Relaxed point defects in In4AsP3 (P-43m)

Each is one defect in a periodic cell, named by the atoms that it adds and removes. Nearby atoms may have rearranged, and its site needn't be the most stable one. Unless it was free, the lattice is the bulk crystal's, which may come from another functional.

Cd in place of one In atom (As6CdIn23P18, charge +1), relaxed in r2SCAN+rVV10:
48
Lattice="-5.934 -5.934 5.934 -5.934 5.934 5.934 -5.934 0 -11.8681" pbc="T T T"
In -10.25 -1.481 -7.528
In -7.313 1.396 -7.426
P -8.707 -2.873 -6.119
As -11.758 0.008 -5.981
P -8.897 2.91 -6.048
As -6.022 -0.036 -5.711
Cd -10.231 -4.451 -5.053
In -10.286 1.498 -4.41
In -7.491 -1.598 -4.301
P -3.023 -0.026 -2.962
P -11.772 3.031 -3.041
P -8.945 -0.052 -2.905
P -6.042 3.004 -2.923
P -9.547 -5.298 -2.662
P -11.16 -3.653 -2.735
In -13.27 1.544 -1.656
In -4.449 -1.552 -1.496
In -7.522 1.493 -1.469
In -7.55 -4.355 -1.351
In -10.273 -1.641 -1.402
In -10.485 4.525 -1.399
As -11.845 0.019 -0.074
As -5.933 0.009 -0.025
P -8.973 2.996 -0.013
P -8.847 -2.894 0.251
In -13.266 -1.637 1.268
In -10.381 1.516 1.531
In -4.42 1.511 1.453
In -7.497 4.409 1.512
In -10.397 -4.403 1.574
In -7.357 -1.411 1.619
P -2.911 0.061 2.895
P -5.958 2.92 2.894
P -5.883 -2.954 2.989
P -8.905 0.045 3.005
P -11.912 2.886 3.046
In -7.43 -4.464 4.337
In -4.463 4.365 4.331
In -10.423 -1.451 4.394
In -7.434 1.541 4.449
P -8.934 -2.999 5.818
As -5.983 5.842 5.785
As -11.934 -0.015 5.95
P -8.902 2.958 5.958
In -7.647 -1.301 7.111
In -10.389 1.501 7.419
In -7.421 4.438 7.407
P -8.881 -0.022 8.882

Cd in place of one In atom (As6CdIn23P18, charge +3), loosely relaxed in r2SCAN+rVV10:
48
Lattice="-5.934 -5.934 5.934 -5.934 5.934 5.934 -5.934 0 -11.8681" pbc="T T T"
In -7.462 1.314 -7.445
P -8.726 -2.884 -6.06
P -8.929 2.906 -6.069
As -11.773 0.002 -5.989
As -5.953 0.012 -5.729
Cd -10.239 -4.423 -4.946
In -10.315 1.492 -4.429
In -7.441 -1.551 -4.339
P -11.851 2.983 -3.074
P -8.893 -0.006 -2.961
P -2.96 -0.039 -2.942
P -5.965 2.956 -2.925
P -11.153 -3.66 -2.459
P -9.692 -5.18 -2.447
In -13.348 1.525 -1.654
In -4.435 -1.521 -1.498
In -7.485 1.496 -1.477
In -7.448 -4.273 -1.4
In -10.172 -1.483 -1.387
In -10.581 4.398 -1.44
As -11.867 0.028 -0.088
P -8.974 2.993 -0.057
As -5.927 0.013 -0.019
P -8.805 -2.873 0.226
In -13.095 -1.833 1.154
In -10.348 1.496 1.514
In -4.439 1.529 1.466
In -7.506 4.405 1.479
In -10.288 -4.394 1.599
In -7.341 -1.4 1.629
P -2.971 -0.012 2.876
P -5.972 2.943 2.892
P -5.895 -2.986 2.979
P -8.899 0.038 2.996
P -11.861 2.928 2.987
In -4.491 4.395 4.317
In -7.401 -4.451 4.379
In -10.385 -1.463 4.388
In -4.366 -1.529 4.358
In -7.426 1.537 4.424
P -8.928 -3.004 5.846
As -11.952 -0.034 5.892
P -8.921 2.937 5.914
As -5.947 5.851 5.877
In -7.712 -1.233 7.094
In -10.425 1.507 7.367
In -7.476 4.403 7.373
P -8.948 0.003 8.867

Cd in place of one In atom (As6CdIn23P18, charge -1), relaxed in r2SCAN+rVV10:
48
Lattice="-5.934 -5.934 5.934 -5.934 5.934 5.934 -5.934 0 -11.8681" pbc="T T T"
In -10.339 -1.515 -7.453
In -7.44 1.528 -7.463
P -8.909 -2.966 -5.951
As -5.938 -0.003 -5.956
As -11.855 -5.927 -5.927
P -8.911 2.96 -5.941
In -7.457 -1.516 -4.467
Cd -10.343 -4.41 -4.412
In -13.379 -1.515 -4.408
In -10.37 1.501 -4.438
P -11.88 -2.967 -2.976
P -5.955 -2.975 -2.977
P -8.909 -0.013 -2.978
P -2.974 -0.014 -2.982
P -5.931 2.947 -2.977
P -11.871 2.962 -2.981
In -7.463 -4.459 -1.525
In -10.401 -1.514 -1.523
In -4.437 -1.523 -1.523
In -13.392 1.53 -1.507
In -7.451 1.492 -1.521
In -10.349 4.423 -1.525
P -8.909 -2.97 -0.017
As -11.89 -0.003 -0.003
As -5.938 -0.011 -0.009
P -8.911 2.944 -0.002
In -10.362 -4.441 1.487
In -13.393 -1.512 1.521
In -7.451 -1.519 1.498
In -10.382 1.495 1.505
In -4.422 1.499 1.491
In -7.446 4.409 1.497
P -2.963 -0.004 2.947
P -5.946 -2.971 2.963
P -14.84 -0.019 2.963
P -8.911 -0.01 2.96
P -5.938 2.948 2.952
In -7.43 -4.464 4.432
In -10.367 -1.521 4.425
In -7.443 1.495 4.423
In -4.458 4.431 4.433
P -8.897 -2.974 5.922
As -11.87 -0.007 5.933
As -5.939 -0.019 5.923
P -8.913 2.953 5.923
In -10.368 1.5 7.446
In -7.429 4.431 7.405
P -8.913 -0.004 8.904

Cd in place of one In atom (As6CdIn23P18, atomic moments summing to 0.6 μB), relaxed in r2SCAN+rVV10:
48
Lattice="-5.934 -5.934 5.934 -5.934 5.934 5.934 -5.934 0 -11.8681" pbc="T T T"
In -7.441 -1.511 -10.348
In -7.443 1.516 -7.45
P -8.915 -2.977 -5.978
As -5.928 -0.009 -5.948
P -8.903 2.949 -5.93
In -7.464 -1.524 -4.471
Cd -10.309 -4.377 -4.385
In -10.368 1.494 -4.434
P -11.904 -2.982 -2.989
P -5.952 -2.974 -2.982
P -8.909 -0.024 -2.982
P -2.959 -0.011 -2.964
P -5.93 2.941 -2.972
P -11.862 2.954 -2.974
In -7.468 -4.453 -1.538
In -16.275 -1.507 -1.502
In -10.394 -1.524 -1.533
In -4.441 -1.521 -1.519
In -13.389 1.519 -1.523
In -7.45 1.489 -1.517
In -10.35 4.409 -1.51
P -8.912 -2.978 -0.024
As -11.892 -0.013 -0.013
As -5.935 -0.008 -0.003
P -8.905 2.94 0.007
In -10.359 -4.437 1.495
In -13.376 -1.525 1.516
In -7.459 -1.513 1.488
In -10.386 1.491 1.497
In -4.424 1.505 1.499
In -7.445 4.413 1.502
P -14.852 -0.048 2.948
P -5.945 -2.961 2.95
P -8.913 -0.005 2.957
P -2.969 0.002 2.962
P -5.935 2.964 2.969
In -7.438 -4.407 4.429
In -10.371 -1.513 4.417
In -4.422 -1.507 4.412
In -7.447 1.5 4.422
P -8.91 -2.961 5.929
As -11.879 -0.009 5.925
As -5.942 -0.012 5.92
P -8.902 2.964 5.927
As -5.942 5.921 5.926
In -7.447 -1.505 7.447
In -10.378 1.505 7.434
P -8.909 0.002 8.889

Cd in place of one In atom (As6CdIn23P18, charge +2, atomic moments summing to 0.5 μB), loosely relaxed in r2SCAN+rVV10:
48
Lattice="-5.934 -5.934 5.934 -5.934 5.934 5.934 -5.934 0 -11.8681" pbc="T T T"
In -10.275 -1.514 -7.523
In -7.405 1.323 -7.439
P -8.728 -2.887 -6.085
P -8.915 2.903 -6.074
As -11.766 0.004 -5.992
As -5.991 -0.021 -5.727
Cd -10.246 -4.434 -4.967
In -10.304 1.499 -4.428
In -7.469 -1.581 -4.329
P -11.817 3.005 -3.065
P -8.914 -0.023 -2.95
P -2.981 -0.032 -2.962
P -5.981 2.962 -2.935
P -11.15 -3.666 -2.561
P -9.629 -5.215 -2.517
In -13.319 1.538 -1.661
In -4.436 -1.532 -1.509
In -7.494 1.49 -1.485
In -7.476 -4.294 -1.379
In -10.207 -1.54 -1.402
In -10.539 4.451 -1.424
As -11.858 0.028 -0.088
As -5.924 0.012 -0.03
P -8.965 2.993 -0.05
P -8.821 -2.875 0.229
In -13.13 -1.791 1.171
In -10.359 1.508 1.51
In -4.429 1.526 1.453
In -7.498 4.404 1.489
In -10.327 -4.413 1.565
In -7.344 -1.4 1.618
P -2.949 0.014 2.871
P -5.959 2.937 2.891
P -5.893 -2.966 2.975
P -8.898 0.047 2.989
P -11.876 2.912 3.002
In -4.478 4.394 4.322
In -7.414 -4.455 4.352
In -10.4 -1.453 4.376
In -7.428 1.542 4.428
P -8.931 -2.996 5.823
As -5.967 5.859 5.831
As -11.942 -0.028 5.91
P -8.913 2.947 5.926
In -7.697 -1.247 7.088
In -10.417 1.51 7.381
In -7.45 4.419 7.375
P -8.923 0.002 8.866

Si in place of one P atom (As12In48P35Si, charge -1), relaxed in r2SCAN+rVV10:
96
Lattice="5.934 11.8681 5.934 5.934 5.934 -11.8681 -5.934 11.8681 -5.934" pbc="T T T"
In 1.5 19.325 -16.281
P 2.964 11.869 -14.833
P 0.001 14.835 -14.836
In 1.505 16.311 -13.376
In 4.409 19.306 -13.375
As 0.003 11.869 -11.872
As 5.919 11.876 -11.876
P 2.963 14.839 -11.873
As -0.018 17.787 -11.856
As 5.932 17.799 -11.868
P 2.976 20.778 -11.858
As 5.934 23.738 -11.864
In 1.508 13.381 -10.362
In 4.427 16.289 -10.36
In 1.505 19.305 -10.378
In 7.437 19.301 -10.357
In 4.427 22.224 -10.359
In 4.442 10.345 -10.341
In -1.506 16.29 -10.349
P 0.008 8.896 -8.902
Si 5.936 8.893 -8.899
P -2.954 11.861 -8.905
P 2.957 11.878 -8.913
P 0.004 14.829 -8.903
P 5.936 14.828 -8.899
P 2.966 17.799 -8.902
P 0.001 20.766 -8.905
P 5.934 20.768 -8.901
P 2.969 23.739 -8.899
In 4.435 7.455 -7.456
In 7.427 10.346 -7.459
In 1.527 10.357 -7.441
In -1.493 13.373 -7.446
In 4.428 13.359 -7.439
In 1.507 16.29 -7.445
In 7.441 16.289 -7.44
In 4.43 19.303 -7.445
In 10.362 19.304 -7.422
In 1.507 22.227 -7.446
In 7.44 22.222 -7.444
In 4.425 25.248 -7.439
P 2.962 2.964 -5.926
As -0.003 5.928 -5.922
P -2.959 8.898 -5.939
P 2.953 8.881 -5.916
As 0.007 11.859 -5.939
As 5.95 11.876 -5.92
P -2.949 14.816 -5.949
P 2.967 14.832 -5.933
P 8.907 14.835 -5.927
As -0.002 17.792 -5.938
As 5.937 17.798 -5.93
P 2.97 20.763 -5.938
P 8.894 20.779 -5.942
In 1.504 7.439 -4.412
In -1.496 10.356 -4.427
In 4.426 10.359 -4.443
In 1.502 13.374 -4.427
In 7.434 13.384 -4.419
In -1.523 16.293 -4.428
In 4.428 16.291 -4.429
In 10.362 16.311 -4.427
In 1.507 19.299 -4.438
In 7.46 19.305 -4.427
In 4.435 22.225 -4.433
P -0.001 2.961 -2.959
P 2.961 5.924 -2.958
P -0.001 8.896 -2.964
P -2.953 11.85 -2.982
P 2.964 11.859 -2.968
P -0.006 14.832 -2.964
P 5.922 14.831 -2.953
P -2.952 17.813 -2.954
P 2.967 17.796 -2.967
P 0.012 20.763 -2.978
P 8.887 17.782 -2.949
In 1.505 4.424 -1.487
In -1.507 7.448 -1.508
In 4.426 7.44 -1.511
In 1.503 10.357 -1.507
In 4.417 13.366 -1.507
In 1.501 16.293 -1.506
In 7.43 16.289 -1.503
In -1.501 19.318 -1.513
In 4.433 19.304 -1.509
In 1.51 22.224 -1.518
P 2.966 8.897 0.002
As 5.934 11.863 0.001
P 2.961 14.829 0.004
As 0.021 23.719 -0.011
In 1.507 7.424 1.507
In 4.426 10.356 1.507
In 7.441 13.37 1.513
In 4.423 16.29 1.514
In 1.51 19.313 1.504
P 2.971 11.863 2.971

Si in place of one P atom (As12In48P35Si, atomic moments summing to 0.6 μB), relaxed in r2SCAN+rVV10:
96
Lattice="5.934 11.8681 5.934 5.934 5.934 -11.8681 -5.934 11.8681 -5.934" pbc="T T T"
P 0.02 14.853 -14.828
In 1.522 16.315 -13.363
P 2.974 8.925 -11.866
As 0.017 11.887 -11.864
As 5.934 11.894 -11.864
P -2.957 14.841 -11.856
P 2.982 14.851 -11.858
P 3.003 20.786 -11.85
As 0 17.799 -11.848
In 1.512 13.4 -10.352
In 1.527 19.315 -10.37
In 4.449 10.359 -10.333
In -1.501 16.298 -10.343
In 4.452 16.296 -10.35
In 4.453 22.232 -10.349
P 0.019 8.91 -8.894
Si 5.951 8.921 -8.884
P -2.94 11.885 -8.889
P 2.968 11.901 -8.906
P 5.958 14.834 -8.889
P 0.01 14.853 -8.885
P 2.989 17.81 -8.898
P 0.025 20.774 -8.896
P 5.956 20.775 -8.892
P 2.991 23.747 -8.894
In 4.447 7.432 -7.462
In 7.48 10.351 -7.467
In 1.541 10.367 -7.443
In -1.484 13.387 -7.427
In 4.453 13.364 -7.434
In 1.536 16.298 -7.436
In 7.463 16.297 -7.432
In 4.449 19.312 -7.436
In 10.38 19.322 -7.413
In 1.529 22.238 -7.439
In 7.451 22.234 -7.435
In 4.443 25.261 -7.436
As 0.013 5.936 -5.919
P -2.945 8.91 -5.927
P 2.981 8.895 -5.927
As -5.899 11.878 -5.92
As 0.023 11.874 -5.929
As 5.975 11.875 -5.925
P -2.941 14.849 -5.915
P 2.991 14.837 -5.926
P 8.925 14.845 -5.92
As 0.032 17.807 -5.925
As 5.954 17.807 -5.924
P 2.994 20.781 -5.928
In 1.526 7.44 -4.416
In -1.473 10.355 -4.423
In 4.457 10.359 -4.44
In -4.388 13.373 -4.393
In 1.532 13.377 -4.419
In 7.46 13.386 -4.42
In -1.482 16.313 -4.409
In 4.449 16.296 -4.421
In 10.378 16.317 -4.419
In 1.538 19.318 -4.422
In 7.47 19.316 -4.422
In 4.451 22.243 -4.422
P 0.018 2.975 -2.951
P -2.954 5.947 -2.955
P 0.026 8.904 -2.962
P -2.921 11.858 -2.958
P 2.987 11.856 -2.966
P 0.026 14.839 -2.955
P 5.938 14.828 -2.952
P 2.989 17.807 -2.957
P 0.04 20.786 -2.963
P 2.981 5.94 -2.947
P -2.918 17.837 -2.942
P 8.892 17.787 -2.949
In 1.513 4.438 -1.479
In 4.454 7.447 -1.5
In -1.494 7.46 -1.501
In 1.531 10.356 -1.496
In -1.483 13.38 -1.489
In 4.435 13.367 -1.501
In 1.528 16.302 -1.495
In 7.44 16.285 -1.501
In -1.467 19.34 -1.498
In 4.451 19.314 -1.501
In 1.535 22.241 -1.502
P 2.995 8.901 0.013
As 0.031 11.87 0.013
As 5.953 11.871 0.007
P 2.988 14.837 0.012
As 0.022 17.813 0.012
In 1.528 7.433 1.517
In 4.447 10.366 1.519
In 1.532 13.377 1.525
In 7.453 13.381 1.519
In 4.439 16.301 1.525
In 1.525 19.322 1.516
P 2.996 11.875 2.986

One In vacancy (As8In31P24, net moment 1.5 μB), relaxed in r2SCAN+rVV10:
63
Lattice="11.8681 0 0 0 11.8681 0 0 0 11.8681" pbc="T T T"
As 5.919 5.919 0.006
P 8.938 8.938 0.012
P 2.851 2.851 0.069
As 0.249 0.249 0.249
In 7.433 1.498 1.498
In 4.358 4.358 1.474
In 10.395 4.376 1.528
In 1.498 7.433 1.498
In 7.451 7.451 1.499
In 4.376 10.395 1.528
In 10.459 10.459 1.47
P 2.851 0.069 2.851
P 0.069 2.851 2.851
P 5.915 2.957 2.957
P 2.957 5.915 2.957
P 8.903 5.924 2.962
P 5.924 8.903 2.962
P 11.865 8.905 2.959
P 8.905 11.865 2.959
In 4.358 1.474 4.358
In 10.395 1.528 4.376
In 1.474 4.358 4.358
In 7.431 4.414 4.414
In 4.414 7.431 4.414
In 10.362 7.44 4.419
In 1.528 10.395 4.376
In 7.44 10.362 4.419
As 5.919 0.006 5.919
P 2.957 2.957 5.915
P 8.903 2.962 5.924
As 0.006 5.919 5.919
As 5.931 5.931 5.931
P 2.962 8.903 5.924
P 8.904 8.904 5.938
As 11.861 11.861 5.915
In 1.498 1.498 7.433
In 4.414 4.414 7.431
In 10.362 4.419 7.44
In 7.44 7.44 7.44
In 4.419 10.362 7.44
In 10.37 10.37 7.45
In 7.451 1.499 7.451
In 1.499 7.451 7.451
P 8.938 0.012 8.938
P 5.924 2.962 8.903
P 11.865 2.959 8.905
P 2.962 5.924 8.903
P 8.904 5.938 8.904
P 0.012 8.938 8.938
P 5.938 8.904 8.904
P 2.959 11.865 8.905
In 4.376 1.528 10.395
In 1.528 4.376 10.395
In 7.44 4.419 10.362
In 4.419 7.44 10.362
In 10.37 7.45 10.37
In 7.45 10.37 10.37
In 10.459 1.47 10.459
In 1.47 10.459 10.459
P 8.905 2.959 11.865
As 11.861 5.915 11.861
P 2.959 8.905 11.865
As 5.915 11.861 11.861

One interstitial H atom (As4HIn16P12, net moment 0.9 μB), relaxed in r2SCAN+rVV10 with the lattice free:
33
Lattice="5.9542 5.9536 5.9661 -5.9489 5.9489 -5.9666 -5.9483 5.9483 5.9656" pbc="T T T"
In -4.547 7.404 -4.383
P -3.003 5.927 -2.958
In -1.532 1.543 -1.536
In -10.371 10.393 -1.502
In -4.42 10.368 -1.519
As -5.964 5.972 -0.037
P -8.926 8.931 0.004
P -2.964 8.912 -0.011
In -1.528 4.46 1.485
In -4.468 7.482 1.486
In -7.473 10.411 1.504
In -1.534 10.416 1.486
P -3.01 5.955 2.945
P -0.007 8.958 2.945
P -0.039 3.007 2.988
P 2.941 5.987 2.988
P -5.967 8.937 2.962
P -2.989 11.915 2.962
P -5.927 14.899 3.008
In -1.458 7.406 4.343
In -4.395 10.343 4.447
In -7.452 13.4 4.435
In -1.543 13.429 4.43
In 1.504 10.37 4.465
As 0.019 5.929 5.937
As -5.933 11.881 5.941
P 2.966 8.925 5.97
P -2.685 8.633 6.263
H -1.836 7.785 7.087
In 1.486 7.472 7.471
In -1.456 10.494 7.55
In -4.461 13.424 7.451
As -0.024 11.911 11.895
